Relaxed surfaces of Au3AsS3 (P-43m)

Miller indices refer to the conventional cell with roughly a = 9.2 Å. A slab's termination, or an adsorbate's site, needn't be the most stable one. Unless it was free, the lattice is the bulk crystal's, which may come from another functional.

A (100) slab (8 As, 24 Au and 24 S atoms), relaxed in r2SCAN+rVV10 with the first 28 atoms held:
56
Lattice="9.5332 0 0 0 9.5332 0 0 0 31.0199" pbc="T T F"
Au 4.767 2.414 11.962
Au 2.414 4.767 11.962
Au 7.119 4.767 11.962
Au 4.767 7.119 11.962
S 4.681 2.306 14.268
S 2.306 4.681 14.268
S 7.228 4.852 14.268
S 4.852 7.228 14.268
Au 4.767 0 14.377
As 2.399 2.399 14.361
Au 0 4.767 14.377
As 7.134 7.134 14.361
S 2.306 2.306 16.643
S 7.228 7.228 16.643
Au 2.414 0 16.729
Au 7.119 0 16.729
Au 0 2.414 16.729
Au 0 7.119 16.729
S 7.228 2.306 16.814
S 2.306 7.228 16.814
Au 4.767 0 19.081
As 7.134 2.399 19.097
Au 0 4.767 19.081
As 2.399 7.134 19.097
S 4.852 2.306 19.19
S 7.228 4.681 19.19
S 2.306 4.852 19.19
S 4.681 7.228 19.19
S 2.363 2.363 7.279
S 7.171 7.171 7.279
S 7.344 2.189 7.365
S 2.189 7.344 7.365
Au 2.386 0.124 7.522
Au 0.124 2.386 7.522
Au 9.409 7.147 7.522
Au 7.147 9.409 7.522
Au 4.767 0 9.524
Au 0 4.767 9.524
As 7.15 2.383 9.618
As 2.383 7.15 9.618
S 4.856 2.308 9.659
S 7.225 4.678 9.659
S 2.308 4.856 9.659
S 4.678 7.225 9.659
Au 4.887 2.529 21.506
Au 7.004 4.646 21.506
Au 2.529 4.887 21.506
Au 4.646 7.004 21.506
As 2.51 2.51 23.082
As 7.023 7.023 23.082
Au 4.767 0 23.693
Au 0 4.767 23.693
S 4.655 2.294 23.815
S 2.294 4.655 23.815
S 7.239 4.879 23.815
S 4.879 7.239 23.815

A (211) slab (12 As, 36 Au and 36 S atoms), relaxed in r2SCAN+rVV10 with the first 44 atoms held:
84
Lattice="13.482 0 0 0 16.5121 0 0 0 28.6214" pbc="T T F"
Au 3.371 6.862 11.889
Au 10.112 6.862 11.889
As 6.741 15.127 11.94
As 0 15.163 11.915
Au 3.371 15.154 11.94
Au 10.112 15.154 11.94
S 3.48 2.801 11.985
S 10.002 2.801 11.985
S 5.061 13.809 12.758
S 8.421 13.809 12.758
Au 5.034 1.358 12.9
Au 8.448 1.358 12.9
Au 5.078 9.65 12.875
Au 8.404 9.65 12.875
S 1.801 5.544 12.954
S 11.681 5.544 12.954
S 6.741 0.04 13.727
As 3.348 4.119 13.848
As 10.134 4.119 13.848
S 0 16.373 13.854
Au 1.663 6.862 14.846
Au 11.819 6.862 14.846
S 5.061 10.869 14.837
S 8.421 10.869 14.837
Au 1.707 15.154 14.821
Au 11.775 15.154 14.821
S 1.801 2.801 14.894
S 11.681 2.801 14.894
Au 3.371 1.358 15.781
Au 10.112 1.358 15.781
As 0 9.623 15.832
Au 3.371 9.65 15.832
As 6.741 9.659 15.807
Au 10.112 9.65 15.832
S 3.261 13.809 15.877
S 10.221 13.809 15.877
S 1.68 8.305 16.65
S 11.802 8.305 16.65
S 4.94 0.04 16.846
S 8.542 0.04 16.846
Au 1.663 4.146 16.767
Au 11.819 4.146 16.767
Au 1.707 12.366 16.792
Au 11.775 12.366 16.792
S 1.091 13.911 7.084
S 12.391 13.911 7.084
Au 2.333 12.404 8.305
Au 11.149 12.404 8.305
Au 1.472 15.156 8.997
Au 12.01 15.156 8.997
S 4.054 11.133 9.111
S 9.428 11.133 9.111
S 6.741 5.802 10.72
S 4.813 8.387 10.91
S 8.669 8.387 10.91
As 3.214 9.965 10.902
As 10.268 9.965 10.902
S 1.697 16.376 10.938
S 11.785 16.376 10.938
Au 4.635 12.417 10.969
Au 8.847 12.417 10.969
Au 5.122 4.343 11.326
Au 8.36 4.343 11.326
As 2.977 15.538 17.312
As 10.505 15.538 17.312
S 0 11.055 17.641
S 6.741 10.724 17.804
Au 5.043 1.504 18.609
Au 8.439 1.504 18.609
Au 4.977 9.434 18.588
Au 8.505 9.434 18.588
S 1.671 5.544 18.672
S 11.811 5.544 18.672
As 0 4.069 18.951
Au 3.402 4.333 19.564
As 6.741 4.314 19.646
Au 10.08 4.333 19.564
S 3.355 8.235 19.62
S 10.127 8.235 19.62
S 5.039 2.937 20.405
S 8.443 2.937 20.405
Au 4.979 6.894 20.443
Au 8.503 6.894 20.443
S 6.741 5.71 21.398

A (211) slab (12 As, 36 Au and 36 S atoms), relaxed in r2SCAN+rVV10 with the first 44 atoms held:
84
Lattice="13.482 0 0 0 16.5121 0 0 0 28.6214" pbc="T T F"
Au 3.371 6.862 11.889
Au 10.112 6.862 11.889
As 6.741 15.127 11.94
As 0 15.163 11.915
Au 3.371 15.154 11.94
Au 10.112 15.154 11.94
S 3.48 2.801 11.985
S 10.002 2.801 11.985
S 5.061 13.809 12.758
S 8.421 13.809 12.758
Au 5.034 1.358 12.9
Au 8.448 1.358 12.9
Au 5.078 9.65 12.875
Au 8.404 9.65 12.875
S 1.801 5.544 12.954
S 11.681 5.544 12.954
S 6.741 0.04 13.727
As 3.348 4.119 13.848
As 10.134 4.119 13.848
S 0 16.373 13.854
Au 1.663 6.862 14.846
Au 11.819 6.862 14.846
S 5.061 10.869 14.837
S 8.421 10.869 14.837
Au 1.707 15.154 14.821
Au 11.775 15.154 14.821
S 1.801 2.801 14.894
S 11.681 2.801 14.894
Au 3.371 1.358 15.781
Au 10.112 1.358 15.781
As 0 9.623 15.832
Au 3.371 9.65 15.832
As 6.741 9.659 15.807
Au 10.112 9.65 15.832
S 3.261 13.809 15.877
S 10.221 13.809 15.877
S 1.68 8.305 16.65
S 11.802 8.305 16.65
S 4.94 0.04 16.846
S 8.542 0.04 16.846
Au 1.663 4.146 16.767
Au 11.819 4.146 16.767
Au 1.707 12.366 16.792
Au 11.775 12.366 16.792
S 1.092 13.886 7.095
S 12.39 13.886 7.095
Au 2.349 12.388 8.308
Au 11.133 12.388 8.308
Au 1.472 15.141 9
Au 12.01 15.141 9
S 4.084 11.129 9.107
S 9.398 11.129 9.107
S 6.741 5.745 10.599
S 4.818 8.383 10.913
S 8.664 8.383 10.913
As 3.22 9.965 10.886
As 10.262 9.965 10.886
S 1.696 16.373 10.935
S 11.786 16.373 10.935
Au 4.656 12.412 10.968
Au 8.826 12.412 10.968
Au 5.118 4.326 11.284
Au 8.364 4.326 11.284
As 2.976 15.536 17.314
As 10.506 15.536 17.314
S 0 11.055 17.641
S 6.741 10.737 17.799
Au 5.039 1.498 18.615
Au 8.443 1.498 18.615
Au 4.978 9.447 18.588
Au 8.504 9.447 18.588
S 1.669 5.535 18.678
S 11.813 5.535 18.678
As 0 4.054 18.95
Au 3.402 4.324 19.566
As 6.741 4.297 19.645
Au 10.08 4.324 19.566
S 3.36 8.241 19.617
S 10.122 8.241 19.617
S 5.037 2.928 20.411
S 8.445 2.928 20.411
Au 4.979 6.892 20.434
Au 8.503 6.892 20.434
S 6.741 5.706 21.388
